Relaxed structures from a DFT study of an adatom of Ti on free-standing monolayer 1T-PtS2

They can include metastable forms and reference structures, such as a clean host or a free molecule. Learned potentials proposed many of the starting structures, and made any amorphous part.

A slab (Pt25S50Ti, charge +1, net moment 3 μB), relaxed in HSE06:
76
Lattice="17.6268 0 0 -8.8134 15.2653 0 0 0 18" pbc="T T F"
S 15.685 1.122 7.052
S 1.841 0.99 7.204
S 5.254 0.988 7.24
S 8.803 1.009 7.189
S 12.323 1.008 7.184
S 0.001 4.062 7.197
S 3.508 4.057 7.214
S 7.032 4.065 7.179
S 10.562 4.079 7.161
S 14.102 4.089 7.184
S -1.759 7.129 7.213
S 1.759 7.122 7.207
S 5.277 7.13 7.189
S 8.81 7.144 7.179
S 12.342 7.138 7.189
S -3.517 10.19 7.247
S 0.001 10.177 7.228
S 3.525 10.182 7.207
S 7.054 10.199 7.212
S 10.585 10.221 7.239
S -1.77 13.217 7.247
S 1.761 13.225 7.213
S 5.297 13.234 7.197
S 8.876 13.177 7.203
S -5.28 13.226 7.307
Pt 17.6 0.016 8.233
Pt 10.568 0.002 8.423
Pt 14.07 0.034 8.402
Pt 1.784 3.042 8.433
Pt 5.289 3.053 8.429
Pt 8.805 3.057 8.399
Pt 12.315 3.067 8.387
Pt 15.82 3.064 8.403
Pt -3.531 6.113 8.423
Pt 0.001 6.1 8.431
Pt 3.526 6.104 8.424
Pt 7.048 6.108 8.4
Pt 10.569 6.112 8.398
Pt -5.283 9.158 8.447
Pt 1.768 9.157 8.437
Pt 5.29 9.161 8.423
Pt 8.815 9.159 8.428
Pt 3.532 12.216 8.431
Pt 7.072 12.2 8.432
Pt -1.759 15.262 8.447
Pt -1.755 9.155 8.454
Pt -7.032 12.195 8.528
Pt -3.51 12.204 8.502
Pt 0.008 12.209 8.454
Pt -5.264 15.258 8.529
S -0.024 1.977 9.585
S 7.059 2.049 9.647
S 10.567 2.053 9.624
S 14.064 2.057 9.627
S 5.3 5.091 9.639
S 8.809 5.092 9.62
S 12.319 5.088 9.625
S 3.539 8.134 9.647
S 7.055 8.131 9.638
S 10.568 8.129 9.646
S 7.09 14.298 9.585
S 3.535 2.058 9.691
S -1.768 5.087 9.658
S 1.764 5.082 9.655
S -3.528 8.13 9.665
S 0.011 8.128 9.664
S -5.267 11.153 9.727
S -1.736 11.18 9.697
S 1.781 11.193 9.664
S 5.295 11.197 9.655
S 8.799 11.176 9.69
S -3.479 14.25 9.728
S 0.009 14.257 9.665
S 3.525 14.254 9.658
S -6.782 14.093 9.998
Ti -8.705 15.203 10.948

A slab (Pt25S50Ti, charge +1, net moment 1 μB), relaxed in HSE06:
76
Lattice="17.6268 0 0 -8.8134 15.2653 0 0 0 18" pbc="T T F"
S 15.672 1.129 7.048
S 1.847 0.99 7.199
S 5.254 0.986 7.243
S 8.804 1.008 7.194
S 12.322 1.008 7.189
S 0 4.062 7.197
S 3.509 4.058 7.212
S 7.034 4.064 7.18
S 10.562 4.079 7.165
S 14.102 4.091 7.189
S -1.76 7.129 7.218
S 1.758 7.123 7.208
S 5.278 7.13 7.189
S 8.811 7.143 7.18
S 12.343 7.138 7.194
S 0 10.177 7.233
S 3.524 10.182 7.209
S 7.054 10.197 7.212
S 10.587 10.222 7.243
S 1.76 13.225 7.218
S 5.296 13.235 7.197
S 8.88 13.172 7.199
S -3.517 10.191 7.254
S -5.279 13.225 7.313
S -1.771 13.216 7.254
Pt 17.611 0.01 8.222
Pt 10.568 0.002 8.429
Pt 14.07 0.035 8.404
Pt 1.786 3.041 8.429
Pt 5.29 3.053 8.429
Pt 8.805 3.057 8.402
Pt 12.315 3.067 8.391
Pt 15.819 3.064 8.404
Pt -3.531 6.113 8.429
Pt 0.001 6.099 8.433
Pt 3.526 6.104 8.423
Pt 7.048 6.108 8.4
Pt 10.569 6.112 8.402
Pt 1.768 9.156 8.44
Pt 5.291 9.16 8.423
Pt 8.815 9.158 8.429
Pt 3.532 12.215 8.433
Pt 7.073 12.199 8.429
Pt -5.283 9.159 8.453
Pt -1.755 9.155 8.46
Pt -7.033 12.195 8.532
Pt -3.51 12.204 8.509
Pt 0.008 12.208 8.46
Pt -5.264 15.259 8.532
Pt -1.76 15.262 8.453
S -0.021 1.972 9.578
S 7.058 2.05 9.65
S 10.567 2.053 9.629
S 14.064 2.057 9.63
S 5.3 5.091 9.638
S 8.808 5.092 9.623
S 12.319 5.088 9.629
S 3.539 8.134 9.648
S 7.055 8.13 9.638
S 10.567 8.129 9.65
S 7.096 14.298 9.579
S 3.535 2.06 9.69
S -1.767 5.086 9.662
S 1.766 5.08 9.654
S -3.528 8.13 9.671
S 0.012 8.126 9.667
S -5.268 11.154 9.733
S -1.736 11.179 9.704
S 1.782 11.192 9.667
S 5.297 11.197 9.654
S 8.798 11.174 9.69
S -3.479 14.251 9.733
S 0.009 14.256 9.671
S 3.526 14.253 9.662
S -6.783 14.094 10.006
Ti -8.709 15.206 10.952

A slab (Pt25S50Ti, charge -1, net moment 1 μB), relaxed in r2SCAN+rVV10:
76
Lattice="17.6178 0 0 -8.8089 15.2574 0 0 0 18" pbc="T T F"
S 0.263 4.23 7.425
S 5.268 1.04 7.534
S 8.739 1.024 7.534
S 12.039 1.147 7.479
S 7.009 4.114 7.524
S 3.502 4.068 7.57
S 10.594 4.075 7.594
S -1.768 7.102 7.584
S 8.809 7.123 7.577
S 12.326 7.088 7.597
S 1.791 7.17 7.553
S 5.307 7.173 7.57
S -3.528 10.147 7.567
S 10.576 10.148 7.603
S 0.009 10.164 7.566
S 3.557 10.186 7.602
S -5.29 13.201 7.585
S -1.778 13.215 7.552
S 1.755 13.215 7.592
S 1.722 1.021 7.654
S 7.043 10.25 7.674
S 8.822 13.091 7.65
S 14.099 3.971 7.753
S 5.349 13.284 7.785
S 15.821 0.991 7.982
Pt 7.009 -0.001 8.793
Pt 5.272 3.066 8.795
Pt 8.76 3.062 8.772
Pt 0.032 6.137 8.812
Pt 3.537 6.13 8.792
Pt 7.041 6.119 8.816
Pt 10.563 6.096 8.845
Pt -1.758 9.145 8.814
Pt 12.344 9.127 8.835
Pt 1.772 9.172 8.826
Pt -3.518 12.185 8.815
Pt -0.02 12.197 8.814
Pt -5.259 15.247 8.823
Pt 1.665 15.254 8.831
Pt 12.25 3.036 8.938
Pt 1.791 3.081 8.854
Pt 14.094 6.091 8.863
Pt 8.819 9.147 8.853
Pt 5.294 9.178 8.874
Pt -7.009 12.163 8.881
Pt 3.502 12.204 8.88
Pt -1.692 3.157 8.951
Pt 7.088 12.215 9.022
Pt -8.666 15.178 9.019
Pt 5.044 15.251 8.999
S 7.022 2.037 10.028
S 3.558 2.015 10.087
S 10.419 2.026 10.078
S 1.799 5.137 10.054
S 5.28 5.096 10.05
S 8.781 5.074 10.058
S 12.321 5.111 10.142
S -1.711 5.169 10.091
S -3.506 8.14 10.077
S 3.522 8.139 10.071
S 7.058 8.132 10.102
S 10.578 8.127 10.09
S 0.003 8.165 10.079
S -5.234 11.149 10.096
S -1.766 11.175 10.059
S 1.721 11.192 10.087
S -6.896 14.172 10.144
S -3.515 14.214 10.064
S -0.08 14.215 10.076
S 3.338 14.199 10.136
S 8.88 11.124 10.165
S 5.249 11.193 10.178
Ti 15.678 1.028 10.341
S 0.033 2.368 10.383
S 13.461 1.745 10.558
S 7.583 14.01 10.575

A slab (Pt25S50Ti, charge -1, net moment 1 μB), relaxed in r2SCAN+rVV10:
76
Lattice="17.6178 0 0 -8.8089 15.2574 0 0 0 18" pbc="T T F"
S 12.059 1.168 7.423
S 8.786 7.067 7.523
S 12.319 7.097 7.534
S 10.598 10.11 7.534
S 8.841 12.905 7.478
S 5.253 1.042 7.602
S 8.749 1.02 7.552
S 6.987 4.064 7.57
S 10.579 4.054 7.568
S -1.743 7.13 7.586
S 1.776 7.139 7.604
S 5.279 7.121 7.577
S -3.511 10.164 7.553
S 0.021 10.183 7.568
S 3.552 10.184 7.598
S 7.027 10.19 7.594
S -5.277 13.224 7.592
S -1.762 13.237 7.566
S 1.779 13.229 7.584
S 3.455 4.029 7.675
S 14.11 4.035 7.654
S 0.102 4.148 7.654
S 1.674 1.044 7.785
S 5.366 13.278 7.753
S 15.894 1.002 7.983
Pt 7.024 0.003 8.826
Pt 10.523 0.014 8.811
Pt 8.776 3.053 8.79
Pt -3.53 6.133 8.823
Pt 7.034 6.092 8.815
Pt 10.562 6.087 8.794
Pt -5.268 9.125 8.794
Pt 8.822 9.109 8.772
Pt -1.749 9.173 8.816
Pt 1.777 9.181 8.836
Pt 5.292 9.154 8.846
Pt -6.999 12.126 8.832
Pt -3.508 12.196 8.814
Pt 0.004 12.217 8.815
Pt 5.258 3.05 8.874
Pt 12.29 3.065 8.852
Pt 3.523 6.118 8.854
Pt 0.015 6.161 8.883
Pt 7.099 12.144 8.938
Pt 3.531 12.215 8.863
Pt -5.275 15.242 8.881
Pt 13.966 0.01 8.951
Pt 1.731 3.085 9.024
Pt -1.767 3.218 9.022
Pt -8.685 15.053 8.997
S 8.8 5.079 10.049
S 10.579 8.117 10.028
S 7.044 2.036 10.071
S 10.505 2.044 10.052
S 5.283 5.1 10.102
S 12.329 5.127 10.086
S -1.781 5.254 10.147
S 7.069 8.122 10.058
S -3.508 8.161 10.065
S 0.006 8.204 10.098
S 3.527 8.151 10.09
S -5.226 11.135 10.077
S 8.889 11.064 10.078
S -1.751 11.195 10.059
S 1.748 11.206 10.077
S 5.267 11.168 10.142
S -6.922 14.103 10.136
S -3.508 14.206 10.088
S -0.027 14.233 10.078
S 3.424 14.246 10.09
S 3.536 2.004 10.178
S 1.78 5.182 10.167
Ti 15.937 0.858 10.341
S 13.789 1.901 10.38
S -0.07 2.617 10.577
S 7.613 13.836 10.559

A slab (Pt25S50Ti, charge -1, net moment 3 μB), relaxed in r2SCAN+rVV10:
76
Lattice="17.6178 0 0 -8.8089 15.2574 0 0 0 18" pbc="T T F"
S 8.82 12.903 7.38
S 8.791 1.022 7.544
S 7.036 4.048 7.536
S -1.761 7.127 7.547
S 1.782 7.136 7.515
S 5.318 7.111 7.488
S 8.823 7.055 7.492
S 12.324 7.084 7.519
S 10.598 10.109 7.475
S -3.526 10.167 7.505
S 0.005 10.184 7.501
S 3.548 10.172 7.499
S 7.044 10.178 7.505
S -5.292 13.237 7.538
S -1.771 13.239 7.515
S 1.763 13.235 7.537
S 5.255 1.035 7.562
S 12.24 1.071 7.586
S 3.517 4.047 7.569
S 10.629 4.026 7.597
S 0.109 4.151 7.605
S 5.321 13.257 7.637
S 14.122 4.012 7.698
S 1.651 1.046 7.762
S 15.876 1.035 8.002
Pt 5.298 9.146 8.75
Pt 8.822 9.113 8.715
Pt 7.027 0 8.784
Pt 8.8 3.042 8.795
Pt 5.275 3.051 8.817
Pt -3.526 6.136 8.819
Pt 3.543 6.124 8.76
Pt 7.054 6.087 8.763
Pt 10.579 6.08 8.791
Pt 0.028 6.173 8.821
Pt 12.342 9.132 8.753
Pt -1.757 9.177 8.763
Pt 1.775 9.175 8.75
Pt 7.068 12.138 8.805
Pt 10.594 12.141 8.756
Pt -3.525 12.203 8.76
Pt -0.009 12.21 8.761
Pt 3.514 12.189 8.787
Pt 1.724 15.25 8.817
Pt -5.293 15.252 8.835
Pt 12.331 3.029 8.925
Pt 1.751 3.105 8.949
Pt 8.884 15.084 8.948
Pt -1.721 3.26 9.035
Pt 5.171 15.194 8.98
S 7.042 2.028 10.042
S 5.289 5.108 10.029
S 8.803 5.078 10.037
S 7.061 8.127 9.988
S 10.571 8.127 9.99
S -3.509 8.179 10.031
S 0.014 8.216 10.031
S 3.533 8.155 9.997
S 8.85 11.095 9.99
S -5.254 11.156 10.017
S -1.763 11.198 10.004
S 1.74 11.184 10.01
S 5.26 11.153 10.046
S -3.513 14.214 10.03
S -0.039 14.219 10.035
S 3.54 2.026 10.111
S 10.508 2.015 10.092
S 12.34 5.122 10.099
S 1.815 5.213 10.083
S -1.752 5.293 10.13
S -6.97 14.112 10.066
S 3.407 14.16 10.095
Ti 16.022 1.038 10.442
S 7.376 13.934 10.41
S 13.77 1.801 10.476
S -0.004 2.716 10.62

A slab (Pt25S50Ti, charge -1, net moment 1 μB), relaxed in r2SCAN+rVV10:
76
Lattice="17.6178 0 0 -8.8089 15.2574 0 0 0 18" pbc="T T F"
S 15.609 1.171 7.231
S 12.276 1.034 7.315
S 10.523 4.077 7.318
S 14.06 4.126 7.336
S 8.779 6.993 7.314
S 8.781 1.018 7.354
S 0.024 4.05 7.442
S 6.997 4.053 7.399
S -1.755 7.133 7.411
S 1.777 7.12 7.433
S 5.285 7.15 7.449
S 12.313 7.153 7.384
S 0.016 10.166 7.437
S 1.777 13.208 7.407
S 5.247 0.999 7.491
S 3.509 4.038 7.49
S -3.517 10.196 7.499
S 3.553 10.177 7.462
S -1.78 13.202 7.477
S 5.348 13.195 7.498
S 7.095 10.269 7.602
S 10.559 10.255 7.58
S 1.773 0.901 7.711
S -5.296 13.21 7.705
S 8.902 13.238 7.787
Pt 10.556 0.011 8.608
Pt 14.008 0.06 8.611
Pt 8.789 3.053 8.605
Pt 12.294 3.08 8.559
Pt 15.807 3.09 8.62
Pt 7.042 6.092 8.649
Pt 10.55 6.098 8.602
Pt 14.079 6.12 8.627
Pt 5.274 3.044 8.722
Pt 0.003 6.101 8.664
Pt 3.527 6.103 8.692
Pt -5.271 9.142 8.721
Pt -1.741 9.146 8.692
Pt 8.823 9.133 8.706
Pt 1.778 9.152 8.685
Pt 5.304 9.168 8.732
Pt 0.022 12.2 8.68
Pt 3.532 12.212 8.697
Pt -1.744 15.253 8.682
Pt 17.516 0.082 8.796
Pt 1.752 3.04 8.764
Pt -3.477 12.184 8.815
Pt 7.051 12.249 8.914
Pt -5.213 15.245 8.927
Pt -6.973 12.157 9.022
S 10.56 2.05 9.828
S 14.022 2.095 9.828
S 12.314 5.087 9.841
S 7.076 2.036 9.913
S -1.782 5.111 9.894
S 1.752 5.113 9.936
S 5.294 5.098 9.94
S 8.81 5.069 9.862
S -3.499 8.111 9.929
S 0.017 8.125 9.92
S 3.528 8.131 9.937
S 7.077 8.103 9.925
S 10.566 8.084 9.904
S 1.774 11.19 9.926
S 0.033 14.248 9.903
S 3.479 14.27 9.904
S -0.105 2.115 9.951
S -1.682 11.155 9.974
S 5.233 11.187 10.018
S 6.897 14.433 10.042
S 3.538 2.085 10.057
S -5.167 11.069 10.103
S -3.362 14.231 10.06
S 8.788 11.382 10.42
S -6.399 13.992 10.664
Ti 9.01 13.689 10.769

A slab (Pt25S50Ti, charge -1, net moment 5 μB), relaxed in r2SCAN+rVV10:
76
Lattice="17.6178 0 0 -8.8089 15.2574 0 0 0 18" pbc="T T F"
S 3.609 4.123 7.33
S 7.039 4.093 7.347
S 10.526 4.109 7.347
S 5.271 1.037 7.362
S 8.809 1.027 7.357
S -1.755 7.106 7.416
S 1.779 7.12 7.383
S 8.811 7.123 7.368
S 12.337 7.089 7.388
S 5.314 7.162 7.379
S -3.517 10.155 7.369
S 0.014 10.161 7.373
S 3.561 10.174 7.415
S 10.573 10.152 7.393
S -5.289 13.211 7.403
S -1.757 13.216 7.354
S 1.783 13.209 7.414
S 12.275 1.063 7.473
S 0.069 4.084 7.489
S 7.04 10.249 7.48
S 8.805 13.105 7.494
S 1.676 1.007 7.582
S 14.166 3.982 7.607
S 5.334 13.278 7.63
S 15.852 1.015 8.038
Pt 7.043 0.002 8.595
Pt 5.29 3.063 8.615
Pt 8.796 3.06 8.599
Pt 3.548 6.114 8.617
Pt 7.054 6.109 8.62
Pt 10.571 6.094 8.633
Pt -5.272 9.136 8.624
Pt 8.822 9.14 8.647
Pt -1.752 9.155 8.629
Pt 1.773 9.153 8.631
Pt -3.507 12.194 8.617
Pt -0.005 12.197 8.622
Pt 12.326 3.035 8.745
Pt 1.765 3.058 8.737
Pt -3.522 6.118 8.689
Pt 0.026 6.13 8.68
Pt 5.298 9.162 8.683
Pt -7.006 12.161 8.691
Pt 3.505 12.18 8.715
Pt -5.251 15.25 8.665
Pt 1.719 15.253 8.664
Pt 7.079 12.186 8.839
Pt -1.723 3.212 8.995
Pt -8.664 15.149 8.955
Pt 5.108 15.182 8.973
S 3.566 2.035 9.904
S 7.045 2.026 9.852
S 10.491 2.041 9.895
S 1.824 5.129 9.899
S 5.3 5.092 9.864
S 8.801 5.077 9.863
S 12.314 5.103 9.924
S 3.525 8.133 9.891
S 7.067 8.122 9.903
S 10.586 8.123 9.877
S -3.517 8.169 9.886
S 0.014 8.177 9.892
S -5.228 11.153 9.89
S -1.756 11.187 9.864
S 1.721 11.162 9.896
S -3.478 14.223 9.863
S -0.049 14.224 9.871
S -1.75 5.278 10.014
S 8.883 11.105 9.973
S 5.252 11.161 10.008
S -6.863 14.145 9.996
S 3.335 14.146 10.017
Ti 15.835 0.986 10.49
S 7.512 13.947 10.468
S 13.688 1.689 10.605
S -0.122 2.511 10.67

A slab (Pt25S50Ti, charge -1, net moment 1 μB), relaxed in r2SCAN+rVV10:
76
Lattice="17.6178 0 0 -8.8089 15.2574 0 0 0 18" pbc="T T F"
S 12.192 1.115 7.003
S -5.046 13.336 6.985
S 5.107 13.293 7.001
S 5.284 1.047 7.128
S 8.782 1.059 7.084
S 10.541 4.118 7.136
S 14.104 4.059 7.14
S -1.723 13.221 7.115
S 1.733 13.213 7.104
S 1.757 1.003 7.158
S 15.894 0.952 7.185
S 0.008 4.052 7.157
S 3.522 4.077 7.17
S 7.042 4.107 7.155
S -1.759 7.103 7.16
S 1.77 7.107 7.176
S 12.32 7.133 7.227
S -3.545 10.149 7.184
S 3.555 10.142 7.201
S 0.007 10.161 7.157
S 8.819 13.175 7.231
S 5.292 7.144 7.251
S 8.801 7.252 7.331
S 10.481 10.13 7.423
S 7.129 10.15 7.436
Pt 7.058 0.011 8.348
Pt 10.552 0.018 8.313
Pt 14.037 -0.001 8.296
Pt 3.582 0.008 8.366
Pt 1.763 3.038 8.408
Pt 15.856 3.018 8.388
Pt 5.287 3.057 8.4
Pt 8.802 3.066 8.379
Pt 12.317 3.053 8.351
Pt -0.001 6.085 8.407
Pt 3.516 6.097 8.443
Pt 14.103 6.084 8.413
Pt -1.755 9.141 8.405
Pt 1.76 9.145 8.419
Pt -6.949 12.22 8.389
Pt -3.48 12.21 8.378
Pt 0.006 12.204 8.387
Pt 3.495 12.213 8.375
Pt 6.979 12.241 8.424
Pt 7.037 6.11 8.483
Pt 10.577 6.107 8.471
Pt -5.273 9.14 8.508
Pt 5.278 9.155 8.532
Pt -8.776 15.239 8.46
Pt 8.809 9.112 8.793
S 7.054 2.029 9.621
S 10.563 2.031 9.588
S 14.065 1.994 9.58
S -1.76 5.055 9.64
S -3.48 14.241 9.61
S 0.007 14.253 9.595
S 3.489 14.273 9.551
S 0.001 2.032 9.655
S 3.533 2.031 9.655
S 12.35 5.049 9.656
S 1.75 5.066 9.662
S 5.275 5.061 9.683
S 8.811 5.061 9.692
S -3.478 8.11 9.679
S -0.004 8.122 9.652
S 3.479 8.123 9.705
S -5.225 11.235 9.662
S -1.746 11.171 9.657
S 1.751 11.18 9.662
S 5.237 11.258 9.68
S -6.987 14.238 9.708
S 10.677 8.047 9.842
S 6.953 8.049 9.853
S 7.281 14.137 9.912
Ti 8.843 12.247 9.966
S 8.779 10.339 11.015

A slab (Pt25S50Ti, charge -1, net moment 3 μB), relaxed in HSE06:
76
Lattice="17.6268 0 0 -8.8134 15.2653 0 0 0 18" pbc="T T F"
S 8.815 12.866 7.4
S 5.315 7.116 7.538
S 8.821 7.06 7.537
S 10.597 10.115 7.515
S -3.532 10.176 7.542
S 0.005 10.193 7.54
S 3.547 10.178 7.545
S 5.263 1.044 7.606
S 8.793 1.028 7.585
S 12.234 1.083 7.621
S 3.494 4.037 7.636
S 10.63 4.034 7.639
S 7.032 4.055 7.583
S 0.118 4.167 7.644
S -1.763 7.134 7.586
S 1.783 7.144 7.561
S 12.323 7.093 7.56
S 7.038 10.182 7.553
S -5.295 13.249 7.576
S 1.762 13.246 7.576
S -1.771 13.253 7.553
S 14.113 4.025 7.735
S 5.322 13.259 7.681
S 1.674 1.069 7.803
S 15.891 1.044 8.048
Pt 8.822 9.12 8.737
Pt 7.031 0.004 8.806
Pt 8.802 3.048 8.819
Pt 5.275 3.055 8.848
Pt -3.532 6.145 8.837
Pt 3.54 6.13 8.79
Pt 7.053 6.094 8.792
Pt 10.58 6.088 8.813
Pt 0.026 6.186 8.842
Pt 12.344 9.142 8.772
Pt -1.762 9.186 8.78
Pt 1.772 9.184 8.774
Pt 5.295 9.153 8.779
Pt 7.072 12.14 8.835
Pt 10.598 12.143 8.768
Pt -3.527 12.214 8.776
Pt -0.011 12.22 8.779
Pt 3.513 12.198 8.809
Pt 1.719 15.262 8.836
Pt 12.326 3.037 8.946
Pt -5.292 15.263 8.856
Pt 1.756 3.123 8.986
Pt -8.724 15.113 8.977
Pt 5.172 15.202 8.999
Pt -1.728 3.269 9.053
S 7.047 2.033 10.046
S 5.287 5.115 10.041
S 8.805 5.085 10.042
S 7.062 8.134 9.996
S 10.573 8.137 9.991
S -3.512 8.188 10.029
S 0.007 8.228 10.033
S 3.527 8.16 10.005
S 8.856 11.103 9.988
S -5.251 11.165 10.016
S -1.766 11.208 10.001
S 1.736 11.194 10.011
S -3.513 14.221 10.03
S -0.041 14.227 10.036
S 3.545 2.026 10.125
S 10.508 2.02 10.092
S 12.342 5.132 10.099
S 1.807 5.224 10.095
S -1.758 5.304 10.125
S 5.252 11.159 10.056
S -6.966 14.117 10.057
S 3.405 14.172 10.088
S 7.425 13.939 10.398
Ti 16.013 1.039 10.484
S 13.749 1.79 10.479
S 0.004 2.756 10.6

A slab (Pt25S50Ti, charge -1, net moment 1 μB), relaxed in HSE06:
76
Lattice="17.6268 0 0 -8.8134 15.2653 0 0 0 18" pbc="T T F"
S 8.815 12.867 7.405
S 5.315 7.118 7.537
S 8.82 7.062 7.535
S 10.597 10.117 7.517
S -3.531 10.176 7.541
S 0.005 10.193 7.539
S 3.548 10.179 7.544
S 5.263 1.045 7.602
S 8.791 1.029 7.579
S 12.227 1.086 7.612
S 3.493 4.037 7.635
S 10.63 4.035 7.634
S 7.031 4.058 7.579
S 0.121 4.168 7.64
S -1.763 7.134 7.585
S 1.783 7.145 7.559
S 12.324 7.094 7.558
S 7.038 10.187 7.555
S -5.295 13.249 7.576
S 1.763 13.246 7.572
S -1.772 13.253 7.551
S 14.115 4.023 7.734
S 5.324 13.261 7.681
S 1.674 1.066 7.802
S 15.894 1.042 8.05
Pt 8.822 9.122 8.738
Pt 7.032 0.005 8.802
Pt 8.801 3.049 8.813
Pt 5.275 3.056 8.844
Pt -3.532 6.144 8.835
Pt 3.539 6.13 8.788
Pt 7.053 6.096 8.79
Pt 10.58 6.089 8.81
Pt 0.027 6.186 8.84
Pt 12.345 9.142 8.771
Pt -1.761 9.186 8.778
Pt 1.772 9.184 8.772
Pt 5.296 9.155 8.779
Pt 7.074 12.144 8.842
Pt 10.599 12.144 8.771
Pt -3.527 12.214 8.775
Pt -0.01 12.221 8.776
Pt 3.514 12.2 8.806
Pt 1.718 15.263 8.83
Pt 12.323 3.037 8.939
Pt -5.29 15.263 8.855
Pt 1.756 3.122 8.983
Pt -8.72 15.112 8.986
Pt 5.17 15.207 8.987
Pt -1.729 3.266 9.056
S 7.047 2.034 10.041
S 5.287 5.115 10.038
S 8.805 5.085 10.039
S 7.062 8.135 9.996
S 10.574 8.136 9.989
S -3.512 8.187 10.027
S 0.008 8.228 10.031
S 3.527 8.161 10.003
S 8.857 11.102 9.991
S -5.249 11.164 10.017
S -1.765 11.208 9.999
S 1.737 11.196 10.008
S -3.512 14.222 10.028
S -0.04 14.228 10.033
S 3.546 2.026 10.123
S 10.505 2.021 10.086
S 12.342 5.13 10.096
S 1.807 5.224 10.092
S -1.757 5.301 10.122
S 5.251 11.162 10.057
S -6.96 14.118 10.06
S 3.407 14.175 10.083
S 7.45 13.93 10.421
Ti 16.007 1.028 10.485
S 13.739 1.786 10.479
S 0.008 2.745 10.595

A slab (Pt25S50Ti, charge -1, net moment 1 μB), relaxed in HSE06:
76
Lattice="17.6268 0 0 -8.8134 15.2653 0 0 0 18" pbc="T T F"
S -5.008 13.368 7.057
S 5.01 13.368 7.057
S 1.765 1.007 7.231
S 5.302 1.039 7.222
S 8.814 1.041 7.207
S 12.327 1.039 7.222
S 15.863 1.007 7.231
S 0.001 4.07 7.227
S 3.532 4.078 7.245
S 7.06 4.086 7.244
S 10.569 4.085 7.244
S 14.096 4.078 7.245
S -1.718 13.226 7.232
S 1.72 13.226 7.232
S -1.768 7.122 7.257
S 1.77 7.122 7.257
S 5.3 7.143 7.333
S 12.329 7.143 7.333
S -3.552 10.163 7.301
S 0.001 10.181 7.269
S 3.554 10.163 7.301
S 8.814 13.169 7.316
S 8.814 7.186 7.372
S 7.148 10.138 7.546
S 10.48 10.138 7.546
Pt 3.577 0.019 8.43
Pt 7.066 0.01 8.437
Pt 10.563 0.01 8.437
Pt 14.052 0.019 8.43
Pt 0.001 0.003 8.474
Pt 1.764 3.049 8.454
Pt 15.864 3.049 8.454
Pt 5.293 3.057 8.464
Pt 8.814 3.058 8.466
Pt 12.335 3.057 8.464
Pt -3.518 6.101 8.5
Pt 0.001 6.1 8.47
Pt 3.52 6.101 8.5
Pt 7.042 6.096 8.54
Pt 10.587 6.096 8.54
Pt -1.76 9.154 8.495
Pt 1.762 9.154 8.495
Pt -6.96 12.238 8.468
Pt -3.486 12.226 8.465
Pt 0.001 12.211 8.494
Pt 3.487 12.226 8.465
Pt 6.961 12.238 8.468
Pt -5.283 9.15 8.601
Pt 5.284 9.15 8.601
Pt 8.814 9.074 8.871
S 0.001 2.046 9.677
S 7.053 2.035 9.682
S 10.575 2.035 9.682
S 3.523 2.05 9.696
S 14.105 2.05 9.696
S -1.749 5.071 9.695
S 1.751 5.071 9.695
S 5.269 5.063 9.727
S 8.814 5.058 9.739
S 12.359 5.063 9.727
S -3.478 8.119 9.75
S 0.001 8.126 9.707
S -1.755 11.175 9.74
S 1.757 11.175 9.74
S -5.241 11.256 9.719
S 5.242 11.256 9.72
S -7.022 14.296 9.723
S -3.494 14.266 9.662
S 0.001 14.266 9.679
S 3.496 14.266 9.662
S 7.024 14.296 9.723
S 3.479 8.118 9.75
S 6.958 8.027 9.89
S 10.671 8.027 9.89
Ti 8.814 12.363 10.052
S 8.814 10.348 10.943

A slab (Pt25S50Ti, charge -2), relaxed in r2SCAN+rVV10:
76
Lattice="17.6178 0 0 -8.8089 15.2574 0 0 0 18" pbc="T T F"
S 12.034 1.176 7.475
S 0.285 4.255 7.474
S 8.825 12.891 7.474
S 8.747 1.03 7.575
S 5.263 1.052 7.593
S 3.501 4.052 7.63
S 7.012 4.088 7.579
S 10.6 4.062 7.63
S -1.758 7.121 7.591
S 5.318 7.147 7.579
S 8.814 7.084 7.579
S 12.318 7.089 7.592
S 1.802 7.174 7.575
S 10.595 10.116 7.575
S -3.525 10.158 7.567
S 0.016 10.182 7.567
S 3.563 10.179 7.592
S 7.043 10.205 7.63
S -5.289 13.226 7.591
S -1.775 13.237 7.567
S 1.764 13.23 7.591
S 1.684 1.058 7.746
S 14.104 3.986 7.745
S 5.357 13.275 7.743
S 15.857 1.021 7.983
Pt 7.012 0.004 8.832
Pt 10.503 0.005 8.843
Pt 8.776 3.055 8.823
Pt 3.541 6.136 8.823
Pt 7.048 6.107 8.842
Pt 0.037 6.166 8.844
Pt -5.267 9.127 8.832
Pt 8.827 9.129 8.824
Pt -1.752 9.166 8.818
Pt 1.781 9.189 8.832
Pt -7.013 12.149 8.843
Pt -3.52 12.198 8.818
Pt -0.011 12.213 8.818
Pt 5.272 3.063 8.863
Pt -3.519 6.112 8.863
Pt 10.573 6.09 8.863
Pt 5.3 9.167 8.862
Pt 3.518 12.209 8.862
Pt -5.282 15.256 8.863
Pt 12.287 3.034 8.956
Pt 1.768 3.107 8.957
Pt -1.693 3.214 8.989
Pt 7.089 12.179 8.955
Pt -8.704 15.124 8.989
Pt 5.115 15.238 8.987
S 7.037 2.029 10.087
S 10.466 2.021 10.11
S 5.281 5.108 10.094
S 8.797 5.076 10.094
S -1.722 5.223 10.117
S 1.8 5.19 10.11
S 7.066 8.136 10.094
S 10.586 8.136 10.088
S -3.492 8.158 10.088
S 0.008 8.202 10.096
S 3.522 8.156 10.087
S 8.877 11.11 10.11
S -5.236 11.156 10.095
S -1.761 11.193 10.062
S 1.732 11.211 10.087
S -6.951 14.144 10.116
S -3.523 14.209 10.088
S -0.055 14.22 10.095
S 3.391 14.21 10.115
S 3.544 2.013 10.155
S 12.346 5.118 10.153
S 5.255 11.188 10.153
Ti 15.859 1.023 10.322
S 13.578 1.732 10.523
S -0.002 2.64 10.526
S 7.566 13.95 10.523
